Relaxed structures from a DFT study of a C dangling bond (backed by three Si) near the interface of SiO2 on the polar faces of 4H-SiC (model 4)

They can include metastable forms and reference structures, such as a clean host or a free molecule. Learned potentials proposed many of the starting structures, and made any amorphous part.

A reaction's end (C92H9O62Si118, net moment 1 μB), relaxed in HSE06:
281
Lattice="11.0972 0 0 -0.4268 11.089 0 -0.2095 -0.4619 25.8273" pbc="T T T"
C 10.215 9.212 0.567
C 1.646 0.393 0.735
C 9.739 1.124 0.737
C 6.711 1.914 0.706
C 0.761 3.33 0.731
C 8.883 4.124 0.662
C 7.177 9.962 0.684
C 5.924 4.712 0.825
C 2.945 5.534 0.798
C -0.041 6.282 0.781
C 8.046 7.031 0.81
C 2.186 8.564 0.779
C 4.181 10.665 0.767
C 3.77 2.574 0.851
C 5.071 7.742 0.856
Si 6.318 0.148 1.274
Si 8.45 2.373 1.313
Si 1.683 6.792 1.326
Si 9.771 7.521 1.327
Si 0.805 9.745 1.328
Si 8.92 10.458 1.269
Si 3.35 0.841 1.397
Si 0.351 1.608 1.364
Si 2.479 3.817 1.375
Si 10.593 4.571 1.358
Si 7.627 5.304 1.395
Si 4.647 6.005 1.377
Si 6.773 8.241 1.401
Si 5.446 3.055 1.537
Si 3.841 8.973 1.541
C 6.353 0.128 3.209
C 8.473 2.351 3.225
C 10.604 4.559 3.25
C 1.665 6.792 3.237
C 9.767 7.525 3.232
C 0.797 9.725 3.229
C 8.914 10.461 3.193
C 3.357 0.846 3.283
C 0.366 1.599 3.25
C 2.492 3.813 3.271
C 7.627 5.295 3.28
C 4.659 6.017 3.278
C 6.78 8.258 3.282
C 5.48 3.059 3.368
C 3.811 8.987 3.371
Si 1.644 0.362 3.879
Si 9.752 1.104 3.85
Si 6.783 1.833 3.897
Si 3.761 2.574 3.924
Si 0.784 3.325 3.881
Si 8.906 4.062 3.886
Si 5.928 4.798 3.924
Si 2.935 5.543 3.876
Si -0.05 6.292 3.859
Si 8.065 7.026 3.886
Si 5.089 7.742 3.927
Si 2.077 8.5 3.898
Si 10.186 9.24 3.861
Si 7.206 9.987 3.86
Si 4.233 10.728 3.909
C 9.754 1.103 5.749
C 1.648 0.365 5.765
C 6.784 1.837 5.784
C 3.778 2.578 5.794
C 0.788 3.321 5.763
C 8.908 4.056 5.771
C 5.929 4.8 5.796
C 2.933 5.543 5.761
C -0.055 6.285 5.751
C 8.059 7.02 5.772
C 5.078 7.754 5.797
C 2.074 8.503 5.777
C 10.185 9.244 5.752
C 7.204 9.986 5.757
C 4.227 10.725 5.787
Si 8.059 0.61 6.412
Si 5.074 1.352 6.421
Si 2.068 2.095 6.402
Si 10.184 2.824 6.403
Si 7.208 3.563 6.417
Si 4.213 4.308 6.398
Si 1.222 5.048 6.381
Si 9.337 5.783 6.392
Si 6.351 6.524 6.417
Si 3.361 7.267 6.399
Si 0.365 8.01 6.393
Si 8.479 8.751 6.391
Si 5.503 9.488 6.413
Si 2.511 10.23 6.399
Si 10.609 10.968 6.389
C -0.058 -0.114 8.281
C 8.056 0.611 8.308
C 5.076 1.347 8.312
C 2.074 2.104 8.284
C 10.185 2.822 8.306
C 7.21 3.564 8.312
C 4.218 4.303 8.275
C 1.224 5.046 8.264
C 9.331 5.781 8.281
C 6.338 6.523 8.298
C 3.36 7.265 8.283
C 0.365 8.011 8.284
C 8.475 8.749 8.283
C 5.502 9.488 8.311
C 2.513 10.231 8.288
Si 1.657 0.382 8.895
Si 9.755 1.097 8.943
Si 6.781 1.843 8.945
Si 3.788 2.583 8.899
Si 0.794 3.335 8.919
Si 8.919 4.061 8.937
Si 5.918 4.792 8.914
Si 2.936 5.528 8.882
Si -0.055 6.271 8.887
Si 8.044 7.017 8.894
Si 5.062 7.763 8.923
Si 2.083 8.501 8.896
Si 10.181 9.254 8.897
Si 7.21 9.981 8.941
Si 4.216 10.712 8.942
C 2.939 5.514 10.747
C 1.664 0.395 10.762
C 9.749 1.093 10.848
C 6.782 1.845 10.841
C 3.793 2.577 10.767
C 0.793 3.343 10.814
C 8.924 4.066 10.84
C 5.911 4.786 10.795
C -0.05 6.27 10.757
C 8.038 7.015 10.76
C 5.057 7.766 10.815
C 2.083 8.497 10.771
C 10.186 9.259 10.773
C 7.211 9.983 10.842
C 4.214 10.706 10.848
Si 1.668 6.75 11.35
Si 9.763 7.514 11.323
Si 3.369 0.882 11.433
Si 0.369 1.608 11.41
Si 5.471 3.06 11.444
Si 2.525 3.788 11.413
Si 7.614 5.289 11.413
Si 4.626 6.027 11.393
Si 6.776 8.254 11.43
Si 0.812 9.758 11.355
Si 6.354 0.121 11.482
Si 8.486 2.347 11.491
Si 10.629 4.585 11.495
Si 3.761 8.977 11.483
Si 8.916 10.447 11.52
C 9.755 7.512 13.138
C 1.705 6.695 13.189
C 0.853 9.807 13.195
C 3.408 1.04 13.349
C 0.354 1.614 13.265
C 2.644 3.662 13.313
C 7.574 5.276 13.293
C 4.605 6.03 13.261
C 6.782 8.246 13.318
C 6.352 0.123 13.38
C 8.468 2.36 13.412
C 5.309 3.011 13.359
C 10.659 4.612 13.496
C 3.736 8.977 13.454
C 8.925 10.413 13.544
C 3.782 2.577 13.773
Si 8.104 7.016 13.812
Si 1.673 0.426 13.863
Si 5.819 4.775 13.886
Si 2.938 5.459 13.868
Si 0.008 6.483 13.924
Si 5.091 7.709 13.924
Si 1.905 8.427 13.917
Si 10.357 9.106 13.93
Si 9.785 1.109 13.997
Si 6.733 1.863 14.005
Si 0.867 3.286 13.956
Si 8.871 4.117 14.014
Si 4.191 10.757 13.968
Si 7.137 9.938 14.062
H 3.764 2.592 14.864
C 0.388 8.016 15.136
O 8.438 6.981 15.422
O 1.5 0.45 15.509
O 5.655 4.898 15.513
O 2.812 5.43 15.499
O 5.365 7.5 15.537
O 10.06 1.212 15.628
O 6.92 1.922 15.634
O 0.887 3.02 15.598
O 8.611 4.356 15.637
O 4.243 10.669 15.61
O 6.752 9.858 15.686
Si 0.472 1.541 16.165
H 0.393 8.074 16.216
Si 8.454 5.75 16.478
Si 5.605 6.203 16.492
Si 5.438 10.208 16.61
Si 2.893 5.493 17.107
Si 6.713 1.844 17.23
O 7.04 6.023 17.278
O 9.779 5.75 17.389
O 1.44 6.099 17.524
O 4.3 6.261 17.456
O 6.243 0.352 17.569
O 5.508 2.855 17.57
O 0.569 1.463 17.753
O 4.853 9.199 17.759
O 3.191 4.111 17.894
O 7.999 2.026 18.21
Si -0.028 6.215 18.221
Si 4.463 3.432 18.648
O -0.356 7.769 18.56
O 10.5 10.389 19.121
Si 0.237 0.88 19.216
Si 4.564 9.617 19.312
O 3.923 -0.266 19.47
O 3.748 2.288 19.486
O 0.035 5.247 19.536
Si -0.027 8.958 19.603
O 5.394 4.311 19.665
O 1.573 8.999 19.744
O 10.106 1.77 19.798
Si 8.487 1.965 19.77
O 5.937 9.988 20.02
O 1.582 0.947 20.117
Si 3.2 0.976 20.196
O 2.237 6.46 20.234
O 4.01 8.358 20.175
O 7.915 3.372 20.379
Si 2.514 8.015 20.613
O 7.939 0.758 20.717
Si 6.441 3.898 20.845
Si 1.059 5.459 20.751
O 8.232 9.277 20.952
O 10.56 8.512 21.073
Si 7.047 10.348 21.092
O 1.758 4.152 21.407
O 5.802 2.622 21.596
O 8.592 6.758 21.739
O 3.649 1.096 21.76
O 6.559 5.159 21.847
Si 9.151 8.274 21.803
O 0.359 6.195 22.011
O 2.128 8.209 22.19
Si 4.569 2.182 22.517
O 6.538 10.09 22.615
Si 7.494 6.115 22.745
O 3.768 3.528 22.922
Si 2.412 4.366 22.892
Si 1.359 7.028 23.006
O 2.563 5.946 23.282
O 6.655 7.403 23.359
O 9.199 8.585 23.406
Si 6.246 8.958 23.743
O 5.197 1.577 23.891
O 8.218 5.174 23.894
O 4.641 9.034 23.978
O 0.975 1.425 24.138
O 7.656 2.548 24.075
O 10.119 3.269 24.116
O 1.478 3.907 24.099
O -0.009 10.06 24.099
O 2.972 -0.343 24.174
H 4.872 5.772 24.163
O 0.327 7.471 24.171
Si 10.378 8.685 24.524
Si 8.646 3.739 24.595
Si 1.474 0.006 24.708
Si 0.465 2.844 24.713
Si 6.272 2.277 24.881
Si 3.466 9.624 24.905
O 7.034 9.456 25.071
O 2.451 8.335 25.237
O 5.754 3.829 25.257
H 9.539 0.675 25.465
H 2.765 5.08 25.535
H -0.249 5.809 25.514
H 7.797 6.562 25.547
H 3.63 2.121 25.586
H 4.801 7.294 25.592
